Relaxed structures from a DFT study of one Cs atom on free-standing graphene with a six-atom hole (one ring) whose 6 rim atoms each carry one H

They can include metastable forms and reference structures, such as a clean host or a free molecule. Learned potentials proposed many of the starting structures, and made any amorphous part.

A slab (C66CsH6), relaxed in r2SCAN+rVV10:
73
Lattice="14.7285 0 0 -7.3642 12.7552 0 0 0 14" pbc="T T F"
H 0 1.766 5.438
C -0.002 2.837 5.547
C -1.227 3.497 5.641
C 1.222 3.502 5.615
H 1.572 0.849 5.662
H 13.149 0.848 5.708
C 2.5 1.39 5.741
C 2.469 2.779 5.705
C 12.256 2.778 5.735
C -1.234 4.916 5.719
C 1.232 4.917 5.698
C -0.003 5.625 5.727
C 12.22 1.389 5.772
C 3.686 3.496 5.796
C 11.035 3.495 5.818
C 3.685 4.913 5.824
C 11.038 4.911 5.843
C -2.464 5.621 5.817
C 2.458 5.622 5.798
C -0.002 7.039 5.826
C 3.68 0.667 5.852
C 6.138 0.655 5.919
C 8.585 0.655 5.924
C 11.042 0.667 5.872
C 4.911 1.368 5.881
C 7.359 1.364 5.922
C 9.808 1.367 5.893
C 4.91 2.784 5.86
C 7.361 2.784 5.913
C 9.813 2.783 5.875
C 6.136 3.493 5.897
C 8.583 3.493 5.905
C 6.137 4.907 5.908
C 8.586 4.907 5.915
C 4.907 5.618 5.89
C 7.36 5.613 5.933
C 9.813 5.617 5.903
C -2.459 7.034 5.876
C 2.455 7.035 5.863
C 4.906 7.029 5.929
C 9.818 7.029 5.938
C -3.685 7.739 5.93
C -1.23 7.744 5.875
C 1.224 7.746 5.868
C 3.677 7.738 5.921
C -1.226 9.157 5.918
C 1.222 9.157 5.915
C -2.456 9.867 5.942
C -0.003 9.866 5.922
C 2.45 9.866 5.94
C -2.45 11.282 5.935
C -0.002 11.285 5.932
C 2.446 11.281 5.938
C -3.683 11.982 5.922
C -1.227 11.993 5.929
C 1.22 11.993 5.93
C 3.677 11.98 5.934
C 7.361 7.03 5.964
C 6.132 7.734 5.973
C 8.587 7.735 5.976
C 6.143 9.148 6.011
C 8.579 9.15 6.013
C -3.679 9.155 5.958
C 3.674 9.155 5.954
C 7.359 9.81 6.044
C -4.902 9.871 5.992
C 4.892 9.87 5.992
C -4.863 11.257 5.973
C 4.857 11.255 5.983
H -5.794 11.797 5.987
H 5.79 11.793 6.004
H 7.358 10.885 6.077
Cs 0.113 4.014 8.562

A slab (C66CsH6), relaxed in r2SCAN+rVV10:
73
Lattice="14.7285 0 0 -7.3642 12.7552 0 0 0 14" pbc="T T F"
H 1.522 0.885 5.446
C 2.451 1.418 5.546
C 3.637 0.687 5.62
C 2.415 2.81 5.624
H -5.844 11.81 5.646
C 4.869 1.389 5.698
H -0.055 1.785 5.705
C 4.867 2.811 5.712
C 1.167 3.527 5.727
C 3.637 3.527 5.695
C -4.912 11.276 5.725
C -3.727 12.003 5.702
C 6.095 0.677 5.798
C -0.051 2.859 5.775
C 6.092 3.518 5.808
C 1.179 4.941 5.81
C 3.635 4.94 5.796
C 2.407 5.648 5.829
C -4.948 9.896 5.832
C -2.495 11.304 5.795
C -1.271 12.016 5.828
C 8.539 0.679 5.927
C 7.316 1.388 5.862
C 7.317 2.808 5.859
C 9.768 2.807 5.942
C 12.213 2.802 5.949
C -1.267 3.521 5.88
C 8.538 3.517 5.905
C 10.99 3.52 5.942
C -1.276 4.937 5.896
C 6.091 4.934 5.85
C 8.541 4.931 5.904
C 10.995 4.935 5.926
C -2.506 5.644 5.922
C -0.049 5.644 5.873
C 4.86 5.645 5.852
C 7.314 5.638 5.893
C 9.769 5.642 5.916
C -2.504 7.056 5.915
C -0.048 7.061 5.903
C 2.407 7.059 5.893
C 4.858 7.054 5.909
C 7.314 7.056 5.914
C 9.772 7.053 5.906
C -3.73 7.764 5.904
C -1.275 7.767 5.911
C 1.176 7.769 5.912
C 3.629 7.764 5.925
C 6.086 7.76 5.933
C 8.542 7.76 5.906
C -3.726 9.178 5.866
C -1.272 9.181 5.896
C 1.176 9.181 5.936
C 8.532 9.175 5.895
C 7.314 9.835 5.949
C -2.502 9.89 5.854
C -0.049 9.89 5.912
C -0.047 11.308 5.897
C 1.173 12.018 5.938
C 10.994 0.692 6.011
H 13.108 0.882 6.041
C 9.763 1.392 5.963
C 12.174 1.419 6.008
C 3.627 9.178 5.971
C 6.097 9.173 5.971
C 2.403 9.89 5.968
C 4.846 9.895 6.005
H 7.314 10.912 5.967
C 2.4 11.305 5.983
C 4.811 11.278 6.046
C 3.629 12.006 6.024
H 5.743 11.816 6.077
Cs 3.465 2.058 8.554

A slab (C66H6), relaxed in r2SCAN+rVV10:
72
Lattice="14.7285 0 0 -7.3642 12.7552 0 0 0 14" pbc="T T F"
C 3.684 0.67 6.991
C 6.139 0.655 7
C 8.583 0.655 7.002
C 11.039 0.669 6.996
H 1.571 0.856 6.966
H 13.152 0.855 6.975
C 2.502 1.394 6.977
C 4.912 1.369 6.995
C 7.361 1.362 7.001
C 9.81 1.369 6.999
C 12.22 1.393 6.983
H -0.003 1.764 6.962
C -0.003 2.84 6.968
C 2.466 2.779 6.977
C 4.909 2.783 6.994
C 7.361 2.785 7.001
C 9.814 2.783 6.997
C 12.257 2.779 6.981
C -1.221 3.501 6.975
C 1.215 3.501 6.973
C 3.686 3.494 6.987
C 6.139 3.493 6.999
C 8.583 3.493 7
C 11.036 3.493 6.99
C -1.23 4.915 6.983
C 1.224 4.915 6.981
C 3.681 4.913 6.992
C 6.137 4.906 7.002
C 8.585 4.905 7.002
C 11.041 4.913 6.994
C -2.461 5.621 6.991
C -0.003 5.619 6.984
C 2.455 5.621 6.989
C 4.905 5.617 7
C 7.361 5.61 7.006
C 9.818 5.617 7.001
C -2.46 7.032 6.997
C -0.003 7.039 6.992
C 2.453 7.032 6.997
C 4.903 7.029 7.006
C 7.361 7.031 7.012
C 9.819 7.029 7.006
C -3.683 7.737 7.005
C -1.227 7.744 6.997
C 1.221 7.744 6.997
C 3.677 7.737 7.005
C 6.134 7.734 7.014
C 8.588 7.734 7.014
C 6.143 9.148 7.022
C 8.579 9.148 7.021
C -3.679 9.156 7.008
C -1.225 9.156 7.001
C 1.219 9.156 7.001
C 3.672 9.156 7.01
C 7.361 9.809 7.029
C -4.899 9.871 7.015
C -2.456 9.867 7.004
C -0.003 9.864 7.001
C 2.449 9.867 7.006
C 4.892 9.871 7.018
H 7.361 10.885 7.038
C -4.862 11.256 7.011
C -2.452 11.281 7.002
C -0.003 11.287 7.002
C 2.446 11.281 7.005
C 4.856 11.256 7.017
H -5.794 11.794 7.015
H 5.788 11.794 7.024
C -3.681 11.98 7.001
C -1.225 11.995 7.001
C 1.218 11.995 7.003
C 3.674 11.98 7.006
